Relaxed structures from a DFT study of interstitial Cl in amorphous In-Zn oxide (In:Zn = 1:3)

They can include metastable forms and reference structures, such as a clean host or a free molecule. Learned potentials proposed many of the starting structures, and made any amorphous part.

A periodic cell (ClIn18O81Zn54, charge -1), relaxed in r2SCAN:
154
Lattice="12.2725 0 0 0 12.2725 0 0 0 12.2725" pbc="T T T"
Zn 7.483 10.603 0.016
Zn 1.88 0.483 0.166
O 9.745 6.513 0.284
Zn 2.131 9.257 0.283
O 6.964 1.781 0.372
Zn 3.056 3.192 0.449
O 12.247 12.156 0.448
O 4.646 6.796 0.542
In 9.122 1.668 0.613
Zn 5.315 4.95 0.592
O 9.367 10.254 0.556
In 10.601 4.594 0.744
Zn 9.027 8.295 0.709
O 11.042 2.518 0.902
O 0.395 4.695 0.923
O 7.12 5.336 1.268
O 1.89 7.54 1.252
O 1.934 1.979 1.551
O 3.768 9.61 1.627
Zn 5.113 10.985 1.674
O 4.449 3.662 1.795
Zn 12.099 8.565 1.758
Zn 5.714 2.207 1.951
Zn 0.254 2.676 2.248
Zn 1.063 5.916 2.223
O 9.059 0.503 2.296
O 7.023 10.808 2.334
Zn 7.139 6.892 2.377
In 3.829 7.535 2.379
Zn 9.458 10.708 2.439
Zn 0.231 11.785 2.359
O 4.831 0.468 2.497
O 8.605 8.251 2.636
O 9.912 4.687 2.693
O 11.444 10.15 2.792
Zn 7.976 4.299 2.85
Zn 2.971 1.143 2.957
O 2.807 5.764 3.004
O 11.979 7.14 3.068
Zn 7.377 0.341 3.22
O 7.15 2.624 3.196
O 11.982 1.1 3.313
O 5.725 7.677 3.402
Zn 3.072 10.192 3.391
O 1.983 11.735 3.445
In 9.864 6.749 3.652
Zn 10.163 0.772 3.906
In 3.691 4.206 3.874
In 6.741 9.459 3.868
O 7.908 5.902 3.969
O 0.54 3.658 4.11
O 2.84 8.371 4.055
Zn 10.892 3.93 4.223
O 3.905 2.194 4.394
Zn 1.068 7.776 4.445
O 9.364 11.253 4.41
O 4.813 10.229 4.551
Zn 4.721 12.222 4.585
O 6.566 0.512 4.949
O 5.454 4.698 4.974
In 11.12 10.122 4.981
Zn 0.094 1.703 5.149
O 10.348 2.273 5.141
In 6.257 2.73 5.099
Zn 6.493 6.359 5.193
O 10.268 8.175 5.189
O 10.423 5.433 5.335
O 0.813 9.527 5.397
Zn 3.988 8.559 5.548
Zn 1.465 11.598 5.452
O 11.841 12.027 5.731
Zn 1.052 4.502 5.841
O 7.549 9.496 5.791
O 2.998 4.316 5.949
O 0.982 6.552 5.949
O 3.282 0.11 5.968
Zn 11.405 6.867 6.219
Zn 8.683 11.128 6.237
O 7.847 3.26 6.412
O 5.253 7.372 6.406
Zn 8.939 4.924 6.456
In 3.254 2.285 6.605
O 1.135 2.089 6.714
Zn 4.397 5.436 6.76
O 7.804 6.411 6.795
Zn 6.39 0.314 6.925
O 5.384 2.016 6.931
In 8.941 8.225 6.891
In 9.561 2.191 7.032
Zn 6.107 9.061 7.087
Zn 1.285 9.26 7.237
O 10.18 10.101 7.193
O 8.32 0.355 7.402
O 3.325 9.089 7.385
O 5.661 10.907 7.61
In 3.533 11.184 7.628
O 1.353 11.173 7.701
Zn 11.676 11.778 7.703
O 0.502 4.609 7.825
Zn 1.404 6.365 7.9
O 10.501 7.221 7.932
O 9.945 4.102 8.006
Zn 6.717 3.043 8.072
O 5.695 4.673 8.172
O 10.841 1.195 8.364
O 3.225 6.08 8.358
O 7.426 8.476 8.488
Zn 11.209 5.477 8.582
O 0.735 8.117 8.636
In 0.495 2.613 8.666
O 3.004 2.945 8.745
In 6.936 6.338 8.733
Zn 11.156 9.094 8.729
In 3.748 7.957 9.163
O 8.142 2.47 9.434
In 9.008 0.439 9.459
Zn 6.194 10.744 9.483
O 3.312 11.848 9.527
Cl 5.778 0.999 9.613
O 11.742 10.862 9.632
In 4.118 4.603 9.687
Zn 1.318 11.494 9.827
Zn 3.103 1.482 9.949
Zn 9.637 3.732 9.921
O 5.29 6.685 9.996
O 8.485 5.805 10.068
Zn 8.279 9.085 10.108
O 4.974 9.388 10.166
O 7.929 11.049 10.206
O 1.053 1.216 10.256
O 11.632 3.369 10.383
O 11.923 6.158 10.39
O 10.126 8.792 10.39
Zn 10.114 6.89 10.623
Zn 0.554 7.912 10.625
O 2.512 7.984 10.866
Zn 7.095 2.998 11.049
Zn 3.993 10.781 11.083
O 5.51 4.011 11.168
Zn 0.642 4.65 11.203
O 9.976 0.569 11.286
O 2.629 4.657 11.376
Zn 11.752 1.586 11.491
Zn 5.637 7.901 11.498
In 11.056 10.718 11.626
O 2.229 10.969 11.727
O 3.588 1.501 11.823
Zn 5.383 0.901 11.946
O 8.945 3.677 11.856
Zn 8.032 5.55 11.906
O 7.391 8.578 11.852
Zn 2.803 6.484 12.074
O 5.654 11.279 12.085
O 0.004 9.037 12.193

A periodic cell (ClIn18O81Zn54, charge -1), relaxed in HSE06:
154
Lattice="12.2725 0 0 0 12.2725 0 0 0 12.2725" pbc="T T T"
Zn 1.886 0.502 0.145
O 9.806 6.439 0.167
Zn 2.125 9.259 0.273
O 6.951 1.773 0.382
Zn 3.095 3.202 0.444
O 4.631 6.831 0.525
Zn 9.212 8.29 0.487
O 9.38 10.301 0.53
O 12.267 12.185 0.455
In 9.108 1.656 0.636
Zn 5.345 4.997 0.611
In 10.596 4.571 0.76
O 11.026 2.513 0.917
O 0.383 4.7 0.909
O 7.124 5.497 1.261
O 1.894 7.548 1.254
O 1.937 2.002 1.533
O 3.754 9.63 1.659
Zn 5.138 10.97 1.672
O 4.483 3.674 1.788
Zn 12.133 8.549 1.78
Zn 5.753 2.215 1.986
Zn 1.093 5.897 2.211
O 9 0.497 2.294
Zn 0.252 2.655 2.256
Zn 7.271 7.125 2.328
In 3.836 7.546 2.367
O 7 10.701 2.448
Zn 0.213 11.775 2.372
O 4.842 0.466 2.481
O 8.919 8.258 2.45
Zn 9.368 10.392 2.505
O 9.894 4.713 2.692
Zn 7.917 4.444 2.833
O 11.476 10.123 2.81
Zn 2.967 1.147 2.917
O 2.851 5.747 2.978
O 12.031 7.116 3.087
Zn 7.39 0.24 3.248
O 7.144 2.75 3.216
O 11.971 1.087 3.32
O 5.752 7.762 3.331
Zn 3.025 10.184 3.409
O 1.982 11.757 3.462
In 9.933 6.756 3.639
Zn 10.148 0.725 3.851
In 3.746 4.208 3.862
O 7.927 6.074 3.923
In 6.487 9.553 4.05
O 0.481 3.642 4.128
O 2.848 8.343 4.053
Zn 10.827 3.905 4.227
O 3.896 2.19 4.377
O 9.379 11.203 4.405
Zn 1.076 7.765 4.47
Zn 4.656 0.065 4.599
O 4.653 10.311 4.685
O 6.544 0.519 4.932
O 5.475 4.713 4.983
In 11.152 10.115 4.979
O 10.306 2.228 5.126
In 6.297 2.748 5.106
Zn 0.05 1.715 5.158
Zn 6.506 6.384 5.17
O 10.287 8.178 5.198
O 10.408 5.428 5.335
O 0.84 9.531 5.414
Zn 1.462 11.629 5.47
Zn 3.881 8.537 5.617
O 11.835 12.009 5.748
Zn 1.062 4.503 5.827
O 7.531 9.496 5.822
O 3.013 4.314 5.921
O 3.248 0.163 6.028
O 0.977 6.551 5.978
Zn 11.396 6.851 6.235
Zn 8.723 11.104 6.246
O 7.856 3.257 6.433
O 5.245 7.401 6.373
Zn 8.957 4.921 6.502
In 3.246 2.309 6.62
O 1.123 2.087 6.724
Zn 4.404 5.435 6.762
O 7.79 6.394 6.789
Zn 6.39 0.309 6.91
O 5.389 2.019 6.904
In 8.938 8.193 6.869
In 9.549 2.156 7.015
Zn 6.103 9.048 7.142
O 10.176 10.062 7.214
Zn 1.268 9.275 7.269
O 8.317 0.339 7.396
O 3.308 9.093 7.444
O 5.642 10.91 7.609
In 3.525 11.188 7.631
O 1.344 11.173 7.742
Zn 11.666 11.76 7.72
O 0.538 4.584 7.821
Zn 1.404 6.364 7.93
O 10.457 7.16 7.941
O 9.97 4.04 7.998
Zn 6.703 3.034 8.072
O 5.688 4.673 8.178
O 10.815 1.173 8.361
O 3.235 6.091 8.369
O 7.441 8.434 8.476
Zn 11.234 5.415 8.552
O 0.676 8.12 8.632
In 0.456 2.593 8.654
O 3.053 2.95 8.74
In 6.936 6.315 8.727
Zn 11.117 9.083 8.762
In 3.753 7.953 9.194
O 8.119 2.455 9.441
In 8.996 0.451 9.463
Zn 6.169 10.786 9.483
O 3.325 11.85 9.523
Cl 5.777 1 9.617
In 4.126 4.604 9.693
O 11.719 10.849 9.675
Zn 1.313 11.498 9.833
Zn 3.101 1.482 9.939
Zn 9.606 3.71 9.924
O 8.47 5.718 10.024
O 5.307 6.701 9.982
Zn 8.284 9.086 10.068
O 1.047 1.225 10.238
O 4.979 9.396 10.166
O 7.934 11.044 10.16
O 11.967 6.14 10.334
O 11.62 3.365 10.37
O 10.103 8.711 10.424
Zn 10.116 6.791 10.49
Zn 0.525 7.918 10.631
O 2.49 7.992 10.855
Zn 7.084 2.993 11.073
Zn 3.996 10.788 11.082
O 5.521 4.049 11.175
Zn 0.642 4.649 11.198
O 9.956 0.595 11.286
O 2.638 4.666 11.368
Zn 11.729 1.606 11.485
Zn 5.664 7.908 11.49
In 11.083 10.77 11.669
O 2.233 10.972 11.724
O 3.594 1.501 11.815
O 7.426 8.566 11.83
O 8.923 3.651 11.883
Zn 8.062 5.544 11.9
Zn 5.381 0.885 11.964
Zn 2.807 6.496 12.063
O 5.683 11.263 12.092
O 12.259 9.048 12.208
Zn 7.522 10.588 12.218

A periodic cell (In18O81Zn54), relaxed in r2SCAN:
153
Lattice="12.2725 0 0 0 12.2725 0 0 0 12.2725" pbc="T T T"
Zn 2.007 0.521 0.018
Zn 2.271 9.284 0.198
O 6.938 1.849 0.343
Zn 3.229 3.133 0.349
O 12.172 12.09 0.312
O 9.753 6.527 0.359
In 9.009 1.63 0.507
O 4.622 6.805 0.6
O 9.333 10.235 0.606
Zn 5.292 4.979 0.73
O 10.904 2.505 0.835
In 10.482 4.58 0.798
Zn 8.917 8.268 0.821
O 0.305 4.603 1.085
O 7.154 5.274 1.288
O 1.891 7.53 1.315
O 1.956 1.939 1.385
O 3.893 9.633 1.45
Zn 5.234 11.118 1.479
Zn 5.683 2.107 1.816
O 4.437 3.625 1.857
Zn 12.229 8.534 1.856
Zn 0.254 2.694 2.078
O 9.041 0.521 2.256
Zn 1.046 5.889 2.299
Zn 0.183 11.795 2.256
Zn 7.093 6.789 2.441
In 3.791 7.518 2.423
O 7.059 10.84 2.363
Zn 9.395 10.75 2.474
O 4.85 0.424 2.558
O 8.525 8.195 2.727
Zn 2.987 1.13 2.846
O 9.873 4.659 2.772
O 11.464 10.139 2.797
Zn 7.936 4.215 2.915
O 2.767 5.769 3.137
Zn 7.34 0.395 3.228
O 12.001 1.161 3.185
O 7.065 2.557 3.224
O 11.957 7.103 3.154
Zn 3.239 10.227 3.198
O 2.007 11.683 3.186
O 5.675 7.602 3.432
In 9.816 6.71 3.747
Zn 10.181 0.831 3.816
In 6.723 9.401 3.784
In 3.667 4.15 3.887
O 7.857 5.823 4.04
O 2.764 8.479 4.004
O 0.501 3.621 4.233
Zn 10.85 3.913 4.299
O 3.766 2.125 4.399
O 9.439 11.297 4.427
Zn 1.042 7.809 4.513
O 4.819 10.181 4.503
Zn 4.762 12.165 4.617
O 6.596 0.477 5.036
O 5.4 4.612 5.023
In 11.118 10.132 5.03
Zn 0.144 1.764 5.051
Zn 1.59 11.433 5.106
O 10.332 2.22 5.175
In 6.219 2.662 5.153
Zn 6.391 6.306 5.212
O 10.278 8.158 5.251
O 10.307 5.349 5.488
Zn 3.887 8.622 5.539
O 0.813 9.555 5.516
O 12.065 12.034 5.564
O 7.545 9.429 5.705
Zn 1.018 4.631 5.83
O 3.221 12.223 5.928
O 2.917 4.257 5.98
O 0.925 6.611 6.022
Zn 8.581 11.096 6.164
Zn 11.33 6.807 6.313
O 5.119 7.349 6.379
In 3.181 2.208 6.544
O 7.722 3.158 6.581
Zn 8.775 4.821 6.551
O 1.112 1.875 6.844
Zn 4.239 5.444 6.789
O 7.72 6.385 6.823
In 8.883 8.194 6.923
Zn 6.051 9.028 6.927
O 5.239 1.888 6.968
Zn 6.45 0.335 7.072
In 9.508 2.098 7.059
O 10.014 10.057 7.289
Zn 0.106 0.135 7.425
O 3.306 9.187 7.409
Zn 1.29 9.398 7.36
O 8.392 0.275 7.46
O 5.741 10.864 7.544
In 3.636 11.276 7.733
O 0.329 4.627 7.794
Zn 1.211 6.407 8.019
O 10.396 7.107 8.01
O 1.496 11.228 8.126
Zn 6.387 2.967 8.197
O 5.549 4.71 8.173
O 10.975 1.184 8.266
O 9.646 3.881 8.347
O 3.064 6.136 8.385
O 7.298 8.526 8.466
Zn 10.967 5.296 8.647
In 6.789 6.37 8.714
O 0.611 8.223 8.692
Zn 11.057 9.106 8.734
In 0.719 2.76 8.761
O 2.93 3.03 8.771
In 3.694 8.009 9.155
In 9.6 12.006 9.215
Zn 6.404 10.413 9.32
O 4.213 12.244 9.44
O 6.831 1.946 9.727
In 4.031 4.725 9.742
O 11.427 10.977 9.761
Zn 3.222 1.542 9.935
O 5.173 6.726 10.006
Zn 1.067 11.487 10.006
Zn 9.843 3.026 10.086
O 8.089 10.828 10.124
O 8.283 6.394 10.181
Zn 8.276 8.687 10.189
O 4.948 9.408 10.172
O 1.218 1.171 10.318
O 11.817 3.283 10.448
O 11.951 6.073 10.405
O 10.19 8.726 10.484
Zn 10.191 6.809 10.7
Zn 0.551 7.84 10.655
O 9.801 1.127 10.866
O 2.499 7.967 10.887
Zn 4.148 10.982 10.979
Zn 5.754 1.004 11.113
Zn 7.029 3.254 11.144
O 5.381 4.168 11.252
Zn 0.627 4.627 11.368
O 2.584 4.668 11.445
Zn 11.761 1.493 11.51
Zn 5.547 7.937 11.532
O 2.305 11.014 11.504
O 8.893 3.799 11.672
O 3.886 1.498 11.756
In 11.062 10.432 11.753
Zn 7.985 5.677 11.899
O 7.314 8.579 11.95
O 5.824 11.477 11.928
Zn 2.793 6.485 12.127
Zn 7.54 10.61 12.103
O 0.165 8.979 12.256
